Relaxed structures: F-43m CdS(110) on P-4m2 AlInP2(100) [zincblende (110)]

1 cell of CdS(110) on 1 of AlInP2(100), with [1-10] along [010]; the film is strained by −3.0% and −3.5% in the plane and +3.6% along its normal. The learned potential PET-MAD placed the film on the substrate, for up to three pairs of terminations. DFT then relaxed up to 6 Å on each side of the interface, with the rest of the substrate held and the rest of the film rigid, and the same atoms of each slab alone.

The strained slab of F-43m CdS(110) alone (11 Cd and 11 S atoms), relaxed in r2SCAN+rVV10:
22
Lattice="3.9996 0 0 0 5.688 0 0 0 35.84" pbc="T T F"
S 1.976 3.853 7.02
Cd 3.976 5.08 7.703
Cd 1.976 2.668 9.222
S 3.975 1.152 9.422
S 1.975 3.947 11.447
Cd 3.975 5.467 11.536
S 3.975 1.151 13.626
Cd 1.976 2.672 13.628
S 1.975 3.996 15.773
Cd 3.975 5.516 15.774
S 3.975 1.151 17.919
Cd 1.976 2.672 17.921
S 1.975 3.996 20.066
Cd 3.975 5.516 20.067
S 3.975 1.151 22.212
Cd 1.976 2.672 22.214
Cd 3.975 5.468 24.303
S 1.976 3.948 24.394
S 3.975 1.151 26.418
Cd 1.976 2.668 26.619
Cd 3.976 5.08 28.137
S 1.977 3.853 28.82

The interface (5 Al, 11 Cd, 5 In, 10 P and 11 S atoms), relaxed in r2SCAN+rVV10:
42
Lattice="3.9996 0 0 0 5.688 0 0 0 56" pbc="T T F"
P 3.997 1.447 7.024
Al 1.998 2.474 7.699
In 0.002 0.021 9.149
P 2 4.163 9.317
P 0.001 1.526 11.236
Al 2.001 2.829 11.294
In 0 0 13.265
P 2 4.138 13.265
P 0 1.55 15.265
Al 2 2.844 15.265
In 0 0 17.265
P 2 4.138 17.265
P 0 1.55 19.265
Al 2 2.844 19.265
P 2.002 4.151 21.247
In 0.002 0.011 21.279
Al 2.003 2.859 23.238
P 0.004 1.565 23.292
P 2.005 4.137 25.209
In 0.005 5.629 25.227
Cd 2.008 2.742 27.289
S 0.008 1.175 27.426
S 2.012 3.952 29.516
Cd 0.013 5.464 29.534
S 0.016 1.116 31.663
Cd 2.015 2.633 31.655
S 2.017 3.956 33.797
Cd 0.018 5.476 33.799
S 0.018 1.112 35.944
Cd 2.018 2.632 35.945
S 2.017 3.956 38.091
Cd 0.018 5.476 38.092
S 0.018 1.112 40.237
Cd 2.018 2.632 40.238
S 2.017 3.956 42.384
Cd 0.018 5.476 42.385
Cd 2.018 2.584 44.474
S 0.018 1.064 44.565
S 2.018 3.956 46.589
Cd 0.019 5.472 46.79
Cd 2.019 2.196 48.308
S 0.019 0.97 48.991
